Relaxed structures: Cmcm TiSi2(010) on R32 Ga7Te10(01-12)

12 cells of TiSi2(010) on 1 of Ga7Te10(01-12), with [100] along [01-1-1]; the film is strained by +0.9% and −3.2% in the plane and +1.1% along its normal. The learned potential PET-MAD placed the film on the substrate, for up to three pairs of terminations. DFT then relaxed up to 6 Å on each side of the interface, with the rest of the substrate held and the rest of the film rigid, and the same atoms of each slab alone.

The interface (56 Ga, 96 Si, 80 Te and 48 Ti atoms), relaxed in r2SCAN+rVV10:
280
Lattice="10.2237 0 0 0 14.3833 0 0 0 56" pbc="T T F"
Te 0.302 5.993 6.955
Ga 4.647 3.674 7.849
Te 7.864 12.611 7.785
Ga 9.065 10.288 8.065
Te 8.714 2.454 8.196
Te 7.324 8.446 8.177
Te 1.292 10.125 8.452
Ga 9.472 0.109 8.64
Te 4.728 0.679 8.557
Ga 1.19 7.513 8.707
Te 3.774 7.214 9.295
Te 2.015 3.575 9.426
Ga 6.684 1.876 9.773
Te 4.523 11.44 9.926
Te 1.132 13.74 10.232
Ga 6.935 12.198 10.328
Ga 2.994 1.349 10.415
Te 6.25 4.316 10.599
Ga 8.119 8.37 10.638
Ga 3.726 4.992 10.767
Te 10.017 6.6 10.9
Ga 4.259 9.128 11.054
Te 8.829 10.8 11.579
Te 7.218 0.077 11.704
Ga 9.834 0.29 12.244
Te 9.843 2.925 12.295
Te 6.194 7.913 12.411
Te 2.182 9.566 12.689
Te 3.702 1.228 12.919
Ga 1.039 7.192 13.157
Te 3.054 5.436 13.315
Ga 1.985 3.023 13.548
Ga 7.157 10.139 13.538
Te 5.43 11.927 14.16
Te 0.318 13.109 14.16
Ga 8.876 3.023 14.772
Ga 3.703 10.139 14.782
Te 7.806 5.436 15.006
Ga 9.821 7.192 15.164
Te 7.158 1.228 15.401
Te 8.678 9.566 15.631
Te 4.666 7.913 15.909
Te 1.009 2.889 16.029
Ga 1.062 0.242 16.113
Te 3.673 0 16.607
Te 2.024 10.773 16.758
Te 4.481 4.233 17.149
Ga 6.587 9.157 17.243
Te 0.924 6.572 17.405
Ga 6.927 4.984 17.488
Ga 7.956 1.222 17.836
Ga 2.798 8.413 17.75
Ga 3.827 12.176 18.098
Te 9.83 13.764 18.181
Ga 4.167 1.965 18.343
Te 6.273 11.425 18.437
Te 8.73 3.581 18.828
Te 7.081 7.192 18.979
Ga 9.692 7.434 19.473
Te 9.745 10.081 19.557
Te 6.088 0.721 19.677
Te 2.076 2.375 19.955
Te 3.596 8.42 20.185
Ga 0.933 0 20.422
Te 2.948 12.628 20.58
Ga 7.051 2.947 20.804
Ga 1.878 10.214 20.814
Te 5.324 4.735 21.426
Te 0.212 5.918 21.426
Ga 3.597 2.947 22.048
Ga 8.77 10.214 22.038
Te 7.7 12.628 22.272
Ga 9.715 0 22.429
Te 7.052 8.42 22.667
Te 8.572 2.375 22.897
Te 4.56 0.721 23.175
Te 0.903 10.081 23.295
Ga 0.956 7.434 23.378
Te 3.567 7.192 23.873
Te 1.918 3.581 24.024
Te 4.375 11.425 24.415
Ga 6.481 1.965 24.509
Te 0.818 13.764 24.671
Ga 6.821 12.176 24.754
Ga 2.692 1.222 25.016
Ga 7.85 8.413 25.102
Ga 3.721 4.984 25.364
Te 9.724 6.572 25.447
Ga 4.061 9.157 25.609
Te 6.167 4.233 25.702
Te 8.624 10.773 26.094
Te 6.975 0 26.245
Ga 9.586 0.242 26.739
Te 9.639 2.889 26.823
Te 5.982 7.913 26.943
Te 1.97 9.566 27.22
Te 3.49 1.228 27.451
Ga 0.827 7.192 27.688
Te 2.842 5.436 27.846
Ga 1.772 3.023 28.079
Ga 6.945 10.139 28.07
Te 5.218 11.927 28.692
Te 0.106 13.109 28.692
Ga 8.664 3.023 29.304
Ga 3.491 10.139 29.314
Te 7.594 5.436 29.537
Ga 9.609 7.192 29.695
Te 6.946 1.228 29.933
Te 8.466 9.566 30.163
Te 4.448 7.893 30.363
Te 0.79 2.896 30.57
Ga 0.828 0.238 30.686
Te 3.468 0.1 31.067
Te 1.747 10.811 31.18
Ga 6.314 9.18 31.716
Te 4.303 4.205 31.809
Ga 6.773 4.967 32.02
Te 0.719 6.563 31.955
Ga 2.567 8.488 32.159
Ga 7.754 1.28 32.376
Ga 3.654 12.193 32.373
Te 9.623 13.839 32.839
Ga 3.982 1.891 32.999
Te 6.031 11.404 32.961
Te 8.556 3.618 33.409
Ga 9.301 7.913 33.417
Te 6.813 7.215 33.502
Te 5.978 0.723 34.262
Te 9.413 10.206 34.389
Te 3.235 8.404 34.597
Te 2.034 2.458 34.746
Te 2.775 12.68 34.818
Ga 0.821 0.102 35.023
Ga 6.774 3.035 35.385
Te 4.75 4.823 35.426
Ga 1.641 10.321 35.374
Si 0.681 0.086 37.516
Si 7.561 0.161 37.527
Si 2.454 1.966 37.493
Si 7.574 7.385 37.504
Si 4.185 0.16 37.606
Si 0.655 3.779 37.561
Si 7.615 3.773 37.596
Si 9.282 5.609 37.575
Si 0.725 7.422 37.604
Si 5.84 9.155 37.593
Si 4.204 10.935 37.612
Si 7.481 10.945 37.574
Si 0.765 11.014 37.649
Si 5.834 12.742 37.644
Si 9.177 12.716 37.629
Si 9.254 1.956 37.677
Si 4.181 3.679 37.684
Si 5.927 5.601 37.709
Si 2.379 5.687 37.747
Si 4.082 7.386 37.737
Si 9.222 9.151 37.714
Si 5.881 1.91 37.758
Si 2.46 9.174 37.804
Si 2.507 12.733 37.836
Ti 2.427 3.788 39.612
Ti 2.433 0.194 39.66
Ti 5.837 0.17 39.72
Ti 9.269 0.168 39.653
Ti 5.85 3.767 39.659
Ti 9.252 3.762 39.695
Ti 5.834 7.35 39.694
Ti 9.236 7.343 39.713
Ti 2.427 10.944 39.741
Ti 5.839 10.962 39.743
Ti 9.244 10.959 39.681
Ti 2.413 7.372 39.803
Si 0.719 5.563 40.243
Si 7.542 9.157 40.216
Si 4.126 12.761 40.25
Si 7.548 12.758 40.226
Si 0.734 1.979 40.252
Si 4.129 1.983 40.276
Si 7.556 1.962 40.255
Si 4.127 5.571 40.306
Si 7.543 5.558 40.269
Si 0.697 9.156 40.288
Si 4.146 9.153 40.257
Si 0.736 12.757 40.279
Si 4.128 0.169 41.85
Si 7.543 0.167 41.844
Si 0.729 3.776 41.842
Si 7.535 7.372 41.842
Si 7.539 10.959 41.834
Si 0.729 0.179 41.852
Si 4.128 3.767 41.874
Si 7.543 3.762 41.852
Si 0.712 7.357 41.875
Si 4.14 7.378 41.884
Si 0.716 10.96 41.876
Si 4.135 10.96 41.857
Ti 2.428 1.971 42.485
Ti 5.836 1.971 42.485
Ti 9.244 1.971 42.485
Ti 2.428 5.567 42.485
Ti 5.836 5.567 42.485
Ti 9.244 5.567 42.485
Ti 2.428 9.163 42.485
Ti 5.836 9.163 42.485
Ti 9.244 9.163 42.485
Ti 2.428 12.759 42.485
Ti 5.836 12.759 42.485
Ti 9.244 12.759 42.485
Si 2.428 0.173 44.467
Si 5.836 0.173 44.467
Si 9.244 0.173 44.467
Si 0.724 1.971 44.487
Si 4.132 1.971 44.487
Si 7.54 1.971 44.487
Si 2.428 3.769 44.467
Si 5.836 3.769 44.467
Si 9.244 3.769 44.467
Si 0.724 5.567 44.487
Si 4.132 5.567 44.487
Si 7.54 5.567 44.487
Si 2.428 7.365 44.467
Si 5.836 7.365 44.467
Si 9.244 7.365 44.467
Si 0.724 9.163 44.487
Si 4.132 9.163 44.487
Si 7.54 9.163 44.487
Si 2.428 10.961 44.467
Si 5.836 10.961 44.467
Si 9.244 10.961 44.467
Si 0.724 12.759 44.487
Si 4.132 12.759 44.487
Si 7.54 12.759 44.487
Ti 0.724 0.171 46.437
Ti 4.132 0.171 46.437
Ti 7.54 0.171 46.437
Ti 0.724 3.767 46.437
Ti 4.132 3.767 46.437
Ti 7.54 3.767 46.437
Ti 0.724 7.363 46.437
Ti 4.132 7.363 46.437
Ti 7.54 7.363 46.437
Ti 0.724 10.959 46.437
Ti 4.132 10.959 46.437
Ti 7.54 10.959 46.437
Si 2.427 1.969 47.137
Si 5.835 1.969 47.137
Si 9.243 1.969 47.137
Si 2.427 5.565 47.137
Si 5.835 5.565 47.137
Si 9.243 5.565 47.137
Si 2.427 9.161 47.137
Si 5.835 9.161 47.137
Si 9.243 9.161 47.137
Si 2.427 12.757 47.137
Si 5.835 12.757 47.137
Si 9.243 12.757 47.137
Si 2.425 0.173 48.851
Si 5.833 0.173 48.851
Si 9.241 0.173 48.851
Si 2.425 3.769 48.851
Si 5.833 3.769 48.851
Si 9.241 3.769 48.851
Si 2.425 7.364 48.851
Si 5.833 7.364 48.851
Si 9.241 7.364 48.851
Si 2.425 10.96 48.851
Si 5.833 10.96 48.851
Si 9.241 10.96 48.851
Ti 0.721 1.97 49.087
Ti 4.129 1.97 49.087
Ti 7.537 1.97 49.087
Ti 0.721 5.566 49.087
Ti 4.129 5.566 49.087
Ti 7.537 5.566 49.087
Ti 0.721 9.162 49.087
Ti 4.129 9.162 49.087
Ti 7.537 9.162 49.087
Ti 0.721 12.758 49.087
Ti 4.129 12.758 49.087
Ti 7.537 12.758 49.087

The strained slab of Cmcm TiSi2(010) alone (96 Si and 48 Ti atoms), relaxed in r2SCAN+rVV10:
144
Lattice="10.2237 0 0 0 14.3833 0 0 0 25.6" pbc="T T F"
Si 0.724 0.177 6.976
Si 4.131 0.177 6.976
Si 7.539 0.177 6.976
Si 0.723 3.773 6.976
Si 4.131 3.773 6.976
Si 7.539 3.772 6.976
Si 0.723 7.368 6.977
Si 4.131 7.368 6.976
Si 7.539 7.368 6.976
Si 0.723 10.964 6.976
Si 4.131 10.964 6.976
Si 7.539 10.964 6.977
Si 2.428 1.975 7.105
Si 5.835 1.975 7.105
Si 9.243 1.975 7.105
Si 2.427 5.571 7.105
Si 5.835 5.571 7.105
Si 9.243 5.571 7.105
Si 2.428 9.166 7.105
Si 5.835 9.167 7.105
Si 9.243 9.167 7.105
Si 2.428 12.762 7.105
Si 5.835 12.762 7.105
Si 9.243 12.762 7.105
Ti 2.427 0.177 9.143
Ti 5.835 0.177 9.143
Ti 9.243 0.177 9.143
Ti 2.427 3.773 9.143
Ti 5.835 3.772 9.143
Ti 9.243 3.773 9.143
Ti 2.427 7.368 9.143
Ti 5.835 7.368 9.143
Ti 9.243 7.368 9.143
Ti 2.427 10.964 9.143
Ti 5.835 10.964 9.143
Ti 9.243 10.964 9.143
Si 0.723 1.975 9.642
Si 4.131 1.975 9.642
Si 7.539 1.975 9.642
Si 0.723 5.571 9.642
Si 4.131 5.57 9.642
Si 7.539 5.57 9.642
Si 0.723 9.166 9.642
Si 4.131 9.166 9.642
Si 7.539 9.166 9.642
Si 0.723 12.762 9.642
Si 4.131 12.762 9.642
Si 7.539 12.762 9.642
Si 0.723 0.177 11.263
Si 4.131 0.177 11.263
Si 7.539 0.177 11.263
Si 0.723 3.773 11.263
Si 4.131 3.773 11.263
Si 7.539 3.773 11.263
Si 0.723 7.368 11.263
Si 4.131 7.368 11.263
Si 7.539 7.368 11.263
Si 0.723 10.964 11.263
Si 4.131 10.964 11.263
Si 7.539 10.964 11.263
Ti 2.427 1.975 11.912
Ti 5.835 1.975 11.912
Ti 9.243 1.975 11.912
Ti 2.427 5.571 11.912
Ti 5.835 5.571 11.912
Ti 9.243 5.571 11.912
Ti 2.427 9.166 11.912
Ti 5.835 9.166 11.912
Ti 9.243 9.166 11.912
Ti 2.427 12.762 11.912
Ti 5.835 12.762 11.912
Ti 9.243 12.762 11.912
Si 2.427 0.177 13.893
Si 5.835 0.177 13.893
Si 9.243 0.177 13.893
Si 0.723 1.975 13.914
Si 4.131 1.975 13.914
Si 7.539 1.975 13.914
Si 2.427 3.773 13.893
Si 5.835 3.773 13.893
Si 9.243 3.773 13.893
Si 0.723 5.57 13.914
Si 4.131 5.57 13.914
Si 7.539 5.57 13.914
Si 2.427 7.369 13.893
Si 5.835 7.369 13.893
Si 9.243 7.369 13.893
Si 0.723 9.166 13.914
Si 4.131 9.166 13.914
Si 7.539 9.166 13.914
Si 2.427 10.964 13.893
Si 5.835 10.964 13.893
Si 9.243 10.964 13.893
Si 0.723 12.762 13.914
Si 4.131 12.762 13.914
Si 7.539 12.762 13.914
Ti 0.723 0.175 15.864
Ti 4.131 0.175 15.864
Ti 7.539 0.175 15.864
Ti 0.723 3.77 15.864
Ti 4.131 3.77 15.864
Ti 7.539 3.77 15.864
Ti 0.723 7.366 15.864
Ti 4.131 7.366 15.864
Ti 7.539 7.366 15.864
Ti 0.723 10.962 15.864
Ti 4.131 10.962 15.864
Ti 7.539 10.962 15.864
Si 2.426 1.973 16.564
Si 5.834 1.973 16.564
Si 9.242 1.973 16.564
Si 2.426 5.569 16.564
Si 5.834 5.569 16.564
Si 9.242 5.569 16.564
Si 2.426 9.164 16.564
Si 5.834 9.164 16.564
Si 9.242 9.164 16.564
Si 2.426 12.76 16.564
Si 5.834 12.76 16.564
Si 9.242 12.76 16.564
Si 2.424 0.176 18.278
Si 5.832 0.176 18.278
Si 9.24 0.176 18.278
Si 2.424 3.772 18.278
Si 5.832 3.772 18.278
Si 9.24 3.772 18.278
Si 2.424 7.368 18.278
Si 5.832 7.368 18.278
Si 9.24 7.368 18.278
Si 2.424 10.964 18.278
Si 5.832 10.964 18.278
Si 9.24 10.964 18.278
Ti 0.721 1.974 18.514
Ti 4.128 1.974 18.514
Ti 7.536 1.974 18.514
Ti 0.721 5.569 18.514
Ti 4.128 5.569 18.514
Ti 7.536 5.569 18.514
Ti 0.721 9.165 18.514
Ti 4.128 9.165 18.514
Ti 7.536 9.165 18.514
Ti 0.721 12.761 18.514
Ti 4.128 12.761 18.514
Ti 7.536 12.761 18.514
